Relaxed structures: Fm-3m SnTe(111) on R-3c Ga2O3(0001)

4 cells of SnTe(111) on 3 of Ga2O3(0001), with [01-1] along [10-10]; the film is strained by −3.6% and −3.6% in the plane and +4.4% along its normal. The learned potential PET-MAD placed the film on the substrate, for up to three pairs of terminations. DFT then relaxed up to 6 Å on each side of the interface, with the rest of the substrate held and the rest of the film rigid, and the same atoms of each slab alone.

The interface (48 Ga, 72 O, 28 Sn and 28 Te atoms), relaxed in r2SCAN+rVV10:
176
Lattice="0 8.6351 0 -7.4782 -4.3175 0 0 0 57.6" pbc="T T F"
Ga -2.493 -1.439 6.767
Ga -4.986 2.878 6.767
Ga 0 2.878 6.767
O -5.712 -1.377 6.901
O -3.431 0.06 6.902
O -5.817 1.317 6.903
O -0.831 1.317 6.903
O -3.219 2.94 6.901
O -5.924 4.377 6.902
O -0.939 4.377 6.902
O -3.324 5.635 6.903
O -0.726 7.258 6.901
Ga -4.987 -2.879 7.791
Ga -2.494 1.438 7.791
Ga -0.001 5.756 7.791
Ga -4.986 0 8.144
Ga -0.001 0 8.144
Ga -2.493 4.318 8.144
O -6.526 -2.884 9.142
O -4.22 -1.541 9.141
O -6.703 0.106 9.141
O -1.718 0.107 9.141
O -4.033 1.434 9.142
O -6.713 2.776 9.141
O -1.727 2.776 9.141
O -4.21 4.424 9.141
O -1.54 5.751 9.142
Ga -2.494 -1.439 9.998
Ga -4.986 2.879 9.998
Ga -0.001 2.879 9.998
Ga -4.986 -2.878 10.56
Ga -2.493 1.44 10.56
Ga 0 5.757 10.56
O -5.966 -1.439 11.392
O -3.249 -0.129 11.392
O -5.742 1.568 11.392
O -0.756 1.568 11.392
O -3.473 2.878 11.392
O -5.742 4.188 11.392
O -0.756 4.188 11.392
O -3.249 5.886 11.392
O -0.98 7.196 11.392
Ga -4.986 0 12.216
Ga 0 0 12.216
Ga -2.493 4.318 12.216
Ga -2.493 -1.439 12.804
Ga -4.986 2.878 12.804
Ga 0 2.878 12.804
O -6.722 -3.008 13.628
O -4.229 -1.31 13.628
O -6.498 0 13.628
O -1.513 0 13.628
O -4.229 1.31 13.628
O -6.722 3.008 13.628
O -1.736 3.008 13.628
O -4.005 4.318 13.628
O -1.736 5.628 13.628
Ga -4.986 -2.878 14.453
Ga -2.493 1.439 14.453
Ga 0 5.757 14.453
Ga -4.986 0 15.041
Ga 0 0 15.041
Ga -2.493 4.318 15.041
O -5.742 -1.568 15.865
O -3.249 0.129 15.865
O -5.966 1.439 15.865
O -0.98 1.439 15.865
O -3.249 2.749 15.865
O -5.742 4.447 15.865
O -0.756 4.447 15.865
O -3.473 5.757 15.865
O -0.756 7.067 15.865
Ga -2.493 -1.439 16.689
Ga -4.986 2.878 16.689
Ga 0 2.878 16.689
Ga -4.986 -2.878 17.278
Ga -2.493 1.439 17.278
Ga 0 5.757 17.278
O -6.711 -2.741 18.095
O -4.014 -1.419 18.091
O -6.726 -0.125 18.097
O -1.711 -0.139 18.076
O -4.227 1.571 18.108
O -6.506 2.895 18.114
O -1.496 2.859 18.074
O -4.212 4.219 18.132
O -1.762 5.864 18.096
Ga -7.463 -4.284 18.949
Ga -5.005 0.01 18.946
Ga -2.454 4.256 18.903
Ga -2.494 -1.422 19.379
Ga -7.468 -1.449 19.548
Ga -4.995 2.914 19.545
O -5.773 1.33 20.323
O -0.786 1.306 20.309
O -3.246 3.034 20.308
O -0.997 4.339 20.299
O -5.752 -1.311 20.36
O -3.412 -0.016 20.375
O -5.971 4.349 20.38
O -0.806 7.27 20.378
O -3.249 5.855 20.565
Ga -2.487 1.462 21.345
Ga 0 5.72 21.263
Ga -5.081 -2.851 21.49
Ga -7.477 -4.289 21.744
Ga -5.08 0.043 21.735
Ga -2.514 4.265 21.736
Ga -2.601 -1.491 22.051
O -1.717 0.043 22.521
O -4.076 1.421 22.528
O -1.739 2.787 22.53
O -6.629 -2.892 22.65
O -6.743 0.138 22.596
O -6.724 2.804 22.614
O -4.185 4.425 22.567
O -1.553 5.72 22.593
O -4.317 -1.422 22.653
Ga -4.934 2.904 23.228
Ga -0.054 2.898 23.278
Sn -0.426 6.325 24.486
Sn -3.296 0.046 24.846
Te -0.741 3.625 25.702
Te -4.942 2.377 25.785
Te -4.531 -2.257 26.416
Te -0.88 0.134 26.73
Sn -6.03 -0.18 27.777
Sn -2.158 6.527 28.296
Sn -2.211 2.152 28.394
Sn -5.864 4.307 28.472
Te -7.152 -2.052 30.033
Te -3.411 -0.027 30.074
Te -7.112 2.221 30.376
Te -3.398 4.387 30.425
Sn -4.643 -2.12 32.147
Sn -0.903 0.039 32.147
Sn -4.643 2.198 32.147
Sn -0.903 4.356 32.147
Te -5.889 0.039 34.057
Te -2.15 2.198 34.057
Te -5.889 4.357 34.057
Te -2.15 6.515 34.057
Sn -7.135 -2.12 35.968
Sn -3.396 0.039 35.968
Sn -7.135 2.198 35.968
Sn -3.396 4.356 35.968
Te -4.643 -2.12 37.878
Te -0.903 0.039 37.878
Te -4.643 2.198 37.878
Te -0.903 4.356 37.878
Sn -5.889 0.039 39.788
Sn -2.15 2.198 39.788
Sn -5.889 4.357 39.788
Sn -2.15 6.515 39.788
Te -7.135 -2.12 41.699
Te -3.396 0.039 41.699
Te -7.135 2.198 41.699
Te -3.396 4.356 41.699
Sn -4.643 -2.12 43.609
Sn -0.903 0.039 43.609
Sn -4.643 2.198 43.609
Sn -0.903 4.356 43.609
Te -5.9 0.021 45.474
Te -2.161 6.498 45.474
Te -2.154 2.189 45.578
Te -5.893 4.347 45.578
Sn -7.111 -2.083 47.275
Sn -3.372 4.393 47.275
Sn -3.384 0.076 47.626
Sn -7.124 2.235 47.626
Te -0.908 0.04 49.35
Te -4.647 2.199 49.35
Te -4.667 -2.159 49.465
Te -0.928 4.318 49.465
Sn -5.859 0.097 50.959
Sn -2.12 6.574 50.959

The strained slab of Fm-3m SnTe(111) alone (28 Sn and 28 Te atoms), relaxed in r2SCAN+rVV10:
56
Lattice="0 8.6351 0 -7.4782 -4.3175 0 0 0 40.32" pbc="T T F"
Sn -3.406 -0.113 7.208
Sn -7.144 2.045 7.207
Te -0.825 0.038 8.638
Te -4.564 2.197 8.638
Te -4.643 -2.257 8.735
Te -0.904 4.219 8.734
Sn -5.883 -0.087 10.433
Sn -2.144 6.389 10.432
Sn -2.143 2.072 10.813
Sn -5.883 4.231 10.813
Te -7.095 -2.188 12.492
Te -3.356 4.288 12.491
Te -3.368 -0.049 12.588
Te -7.107 2.11 12.588
Sn -4.611 -2.203 14.427
Sn -0.872 -0.044 14.427
Sn -4.611 2.115 14.427
Sn -0.872 4.274 14.427
Te -5.857 -0.044 16.338
Te -2.118 2.115 16.338
Te -5.857 4.274 16.338
Te -2.118 6.433 16.338
Sn -7.103 -2.203 18.248
Sn -3.364 -0.044 18.248
Sn -7.103 2.115 18.248
Sn -3.364 4.274 18.248
Te -4.611 -2.203 20.158
Te -0.872 -0.044 20.158
Te -4.611 2.115 20.158
Te -0.872 4.274 20.158
Sn -5.857 -0.044 22.069
Sn -2.118 2.115 22.069
Sn -5.857 4.274 22.069
Sn -2.118 6.433 22.069
Te -7.103 -2.203 23.979
Te -3.364 -0.044 23.979
Te -7.103 2.115 23.979
Te -3.364 4.274 23.979
Sn -4.611 -2.203 25.889
Sn -0.872 -0.044 25.889
Sn -4.611 2.115 25.889
Sn -0.872 4.274 25.889
Te -5.868 -0.061 27.754
Te -2.129 6.415 27.754
Te -2.122 2.106 27.859
Te -5.861 4.265 27.859
Sn -7.079 -2.166 29.555
Sn -3.34 4.31 29.555
Sn -3.352 -0.007 29.906
Sn -7.091 2.152 29.906
Te -0.876 -0.042 31.63
Te -4.615 2.117 31.63
Te -4.635 -2.241 31.746
Te -0.896 4.235 31.746
Sn -5.827 0.015 33.24
Sn -2.088 6.491 33.24
